Relaxed crystal structures

MnUO4 (Cmmm), relaxed in HSE06:
{"group": "Cmmm", "cell": {"a": 6.652, "b": 6.758, "c": 3.492}, "sites": [["Mn", "2a", 0, 0, 0], ["U", "2c", 0.5, 0, 0.5], ["O", "4h", 0.2123, 0, 0.5], ["O", "4i", 0, 0.3103, 0]]}

MnTeO3 (Pnma), relaxed in HSE06:
{"group": "Pnma", "cell": {"a": 6.152, "b": 7.766, "c": 5.465}, "sites": [["Mn", "4a", 0, 0, 0], ["Te", "4c", 0.0047, 0.25, 0.487], ["O", "4c", 0.4396, 0.25, 0.6759], ["O", "8d", 0.1789, 0.5715, 0.6325]]}
